Relaxed point defects in HfAg2I2Cl4 (P-1)

Each is one defect in a periodic cell, named by the atoms that it adds and removes. Nearby atoms may have rearranged, and its site needn't be the most stable one. Unless it was free, the lattice is the bulk crystal's, which may come from another functional.

S in place of one Cl atom (Ag12Cl23Hf6I12S, charge -1), loosely relaxed in r2SCAN+rVV10:
54
Lattice="0.3784 11.503 -0.5264 -10.5781 5.3716 -0.0811 2.1746 1.3787 12.0504" pbc="T T T"
Hf -6.879 11.071 -0.353
Hf -3.39 5.579 -0.154
Ag -6.508 14.809 0.477
Cl -0.408 9.644 0.778
Ag -2.975 9.245 0.916
S -7.468 9.225 0.972
Cl -8.07 12.683 1.03
Ag -9.902 9.015 1.119
Cl -4.215 3.782 1.241
I -4.425 11.61 1.161
Cl -1.159 1.634 1.308
Cl -4.534 7.153 1.293
I -1.02 5.897 1.421
I -8.29 5.615 1.617
I -6.173 14.602 3.771
I -2.781 8.981 4.023
Cl -2.602 13.388 3.991
Ag -4.352 11.331 4.112
Cl 0.794 7.792 4.175
I 0.614 3.323 4.275
Cl -6.363 7.568 4.315
Cl 0.277 11.208 4.366
Ag -0.855 5.694 4.474
Cl -6.951 10.995 4.518
Cl -3.461 5.302 4.629
Ag -8.018 5.455 4.662
Hf -0.434 9.249 5.663
Hf -7.58 9.003 5.822
Hf -4.228 3.385 5.945
Ag -0.008 12.844 6.7
Cl -4.558 12.972 6.751
Cl -1.152 7.275 6.947
Ag -7.187 12.539 6.925
Cl -8.299 7.01 7.066
Cl -1.673 10.719 7.107
I -8.693 14.89 7.238
Ag -3.753 7.011 7.256
Cl -8.887 10.413 7.274
Cl -5.409 4.924 7.395
I -5.284 9.348 7.469
I -1.899 3.658 7.631
I 0.25 12.539 9.801
I -6.992 12.322 9.928
Cl -3.331 11.384 10.011
Cl -6.81 16.685 10.001
I -3.602 6.818 10.25
Cl -3.956 14.66 10.402
Cl -0.113 5.351 10.485
Cl -7.545 8.573 10.497
Cl -0.485 8.842 10.481
Ag 2.132 9.263 10.566
Ag -1.802 3.241 10.674
Ag -4.688 9.21 11.08
Hf -8.37 6.811 11.879

S in place of one Cl atom (Ag12Cl23Hf6I12S, charge +1), loosely relaxed in r2SCAN+rVV10:
54
Lattice="0.3784 11.503 -0.5264 -10.5781 5.3716 -0.0811 2.1746 1.3787 12.0504" pbc="T T T"
Hf -6.933 11.476 -0.32
Hf -3.297 5.573 -0.089
Cl -0.42 9.588 0.69
Cl -7.879 13.205 0.876
Ag -10.048 9.004 0.959
Ag -3.065 9.064 1.001
S -7.566 9.423 1.003
I -4.45 11.522 1.131
Cl -3.855 3.53 1.167
Cl -1.185 1.563 1.41
Cl -4.65 6.889 1.407
Ag -6.372 3.85 1.482
I -0.982 5.988 1.511
I -8.339 5.789 1.596
Cl -2.573 13.551 3.842
I -6.17 14.735 3.808
I -2.76 9.04 3.981
I 0.687 3.424 4.16
Cl 0.809 7.856 4.231
Ag -4.212 11.428 4.169
Cl -6.322 7.614 4.315
Cl -6.84 11.036 4.447
Cl 0.277 11.302 4.418
Cl -3.478 5.45 4.693
Ag -0.815 5.718 4.72
Ag -8.029 5.57 4.753
Hf -7.573 9.1 5.728
Hf -0.449 9.318 5.676
Hf -4.128 3.45 5.921
Cl -4.507 12.933 6.578
Ag 0.063 12.794 6.787
Cl -1.183 7.352 6.984
Ag -7.097 12.682 6.993
Cl -8.238 7.163 7.094
Ag -3.805 6.945 7.234
Cl -8.754 10.572 7.228
Cl -1.679 10.734 7.186
I -8.685 14.987 7.267
I -5.151 9.423 7.398
I -1.76 3.68 7.542
Cl -5.381 4.819 7.486
Ag -5.582 7.764 9.542
I 0.193 12.578 9.843
Cl -3.565 13.71 9.899
I -7.039 12.494 10.044
Cl -6.76 16.824 9.979
Ag 1.889 9.437 10.322
Cl 0.148 5.63 10.398
I -3.477 6.189 10.377
Ag -1.512 3.542 10.63
Cl -7.768 8.712 10.551
Cl -0.762 8.97 10.618
Cl -4.391 10.259 11.305
Hf 2.147 1.417 12.018

S in place of one Cl atom (Ag12Cl23Hf6I12S, atomic moments summing to 0.8 μB), loosely relaxed in r2SCAN+rVV10:
54
Lattice="0.3784 11.503 -0.5264 -10.5781 5.3716 -0.0811 2.1746 1.3787 12.0504" pbc="T T T"
Hf -3.354 5.556 -0.163
Ag -6.388 14.916 0.654
Cl -0.396 9.636 0.816
Ag -2.962 9.227 0.946
Cl -8.13 12.888 0.896
Ag -9.858 8.704 1.029
S -7.546 9.493 1.028
Cl -4.131 3.69 1.152
I -4.579 11.467 1.246
I -0.935 5.751 1.344
Cl -1.285 1.577 1.353
Cl -4.481 7.061 1.398
I -8.324 5.683 1.653
I -6.204 14.618 3.758
Cl -2.649 13.355 3.91
I -2.799 8.944 4.048
I 0.653 3.25 4.172
Cl 0.747 7.699 4.216
Cl -6.335 7.568 4.297
Ag -0.865 5.592 4.374
Cl 0.262 11.129 4.396
Ag -4.3 11.268 4.396
Cl -6.948 10.975 4.483
Cl -3.456 5.282 4.567
Ag -8.036 5.459 4.717
Hf -0.47 9.175 5.695
Hf -7.569 8.99 5.79
Hf -4.217 3.376 5.874
Ag 0.025 12.7 6.733
Cl -4.584 12.963 6.698
Ag -7.218 12.469 6.88
Cl -8.29 6.989 7.039
Cl -1.194 7.232 6.994
Cl -8.933 10.39 7.206
Cl -1.681 10.64 7.165
I -8.666 14.848 7.218
Ag -3.78 7.06 7.304
Cl -5.321 4.904 7.396
I -1.83 3.564 7.495
I -5.341 9.364 7.478
I 0.221 12.557 9.818
I -7.035 12.313 9.916
Cl -3.389 11.489 9.951
Cl -6.818 16.767 9.984
Cl -0.149 5.46 10.324
I -3.623 6.953 10.322
Ag -1.787 3.309 10.437
Ag 2.115 9.333 10.369
Cl -3.914 14.806 10.399
Cl -0.488 8.941 10.618
Cl -7.597 8.679 10.685
Ag -4.311 9.392 11.465
Hf -4.738 12.687 11.561
Hf 2.16 1.411 12.013

S in place of one Cl atom (Ag12Cl23Hf6I12S, charge +2, atomic moments summing to 0.8 μB), relaxed in r2SCAN+rVV10:
54
Lattice="0.3784 11.503 -0.5264 -10.5781 5.3716 -0.0811 2.1746 1.3787 12.0504" pbc="T T T"
Hf -6.923 11.493 -0.382
Hf -3.176 5.567 -0.033
Cl -0.386 9.578 0.621
Cl -7.754 13.366 0.674
Ag -3.032 9.085 0.988
S -7.513 9.503 1.115
I -4.463 11.502 1.119
Cl -3.795 3.525 1.222
Ag -9.878 8.734 1.205
Cl -1.208 1.559 1.399
Ag -6.23 4.23 1.426
I -0.853 5.891 1.497
Cl -4.576 6.863 1.459
I -8.407 5.883 1.617
I -6.14 14.787 3.592
Cl -2.561 13.47 3.868
I -2.732 9.006 3.979
Ag -4.233 11.346 4.181
I 0.624 3.376 4.305
Cl 0.851 7.839 4.323
Cl -6.859 10.948 4.346
Cl -6.352 7.538 4.384
Cl 0.308 11.261 4.416
Cl -3.419 5.409 4.587
Ag -0.773 5.772 4.707
Ag -8.004 5.472 5.002
Hf -7.567 9.104 5.744
Hf -0.467 9.316 5.713
Hf -4.103 3.467 5.845
Cl -4.667 12.982 6.445
Ag 0.02 12.844 6.687
Cl -1.227 7.374 7.046
Cl -1.719 10.784 7.147
Ag -7.149 12.721 7.102
Ag -3.803 6.965 7.249
Cl -8.262 7.207 7.18
Cl -8.739 10.623 7.204
I -8.694 15.042 7.298
Cl -5.398 4.873 7.362
I -5.153 9.439 7.413
I -1.821 3.7 7.538
Ag -5.691 7.594 9.425
I 0.14 12.636 9.802
Cl -3.554 13.507 9.751
Cl -6.75 16.882 9.914
I -7.077 12.463 10.088
Ag 1.892 9.424 10.343
Cl 0.11 5.617 10.373
Ag -1.649 3.579 10.576
I -3.56 6.149 10.582
Cl -7.761 8.755 10.558
Cl -0.76 8.957 10.658
Cl -4.452 10.229 11.407
Hf 2.075 1.434 11.918

S in place of one Cl atom (Ag12Cl23Hf6I12S, charge +3), loosely relaxed in r2SCAN+rVV10:
54
Lattice="0.3784 11.503 -0.5264 -10.5781 5.3716 -0.0811 2.1746 1.3787 12.0504" pbc="T T T"
S -8.504 9.745 -0.3
Hf -3.565 5.549 -0.121
Hf -10.561 5.375 -0.027
Cl -7.733 12.855 0.952
Cl -1.25 1.791 1.131
Cl -4.22 3.548 1.074
Cl -0.317 9.915 1.174
Ag -2.734 8.744 1.296
I -4.349 11.196 1.298
Ag 0.384 3.769 1.419
Cl -4.783 6.935 1.402
I -8.283 6.174 1.531
Ag -6.798 3.796 1.588
I -1.188 6.101 1.645
I -6.219 14.551 3.871
Cl -2.613 13.392 3.966
I 0.606 3.292 4.233
Cl 0.842 7.741 4.22
I -2.792 8.915 4.164
Cl -6.308 7.517 4.302
Cl -6.869 10.891 4.442
Cl 0.35 11.131 4.471
Ag -4.193 11.302 4.504
Ag -7.997 5.442 4.558
Cl -3.524 5.315 4.761
Ag -0.835 5.597 4.793
Hf -3.806 14.837 5.489
Hf -0.345 9.149 5.747
Hf -7.576 8.925 5.761
Ag -7.172 12.436 6.7
Ag 0.007 12.737 6.659
Cl -4.527 12.844 6.77
Cl -8.281 6.941 6.983
Cl -1.054 7.193 7.031
Ag -3.736 6.775 7.136
I -5.129 9.186 7.332
Cl -8.721 10.35 7.331
Cl -1.543 10.573 7.265
I -8.48 14.805 7.263
I -1.758 3.595 7.581
Cl -5.399 4.699 7.572
I 0.29 12.511 9.825
I -7.07 12.542 9.921
Cl -3.62 14.415 10.071
I -3.617 6.732 10.203
Cl -7.635 8.302 10.211
Ag 1.756 9.692 10.165
Ag -5.33 9.216 10.285
Cl -3.445 10.883 10.315
Cl -6.717 16.491 10.418
Ag -1.347 3.533 10.526
Cl 0.139 5.671 10.53
Cl -0.614 9.046 10.839
Hf -4.286 12.794 11.616
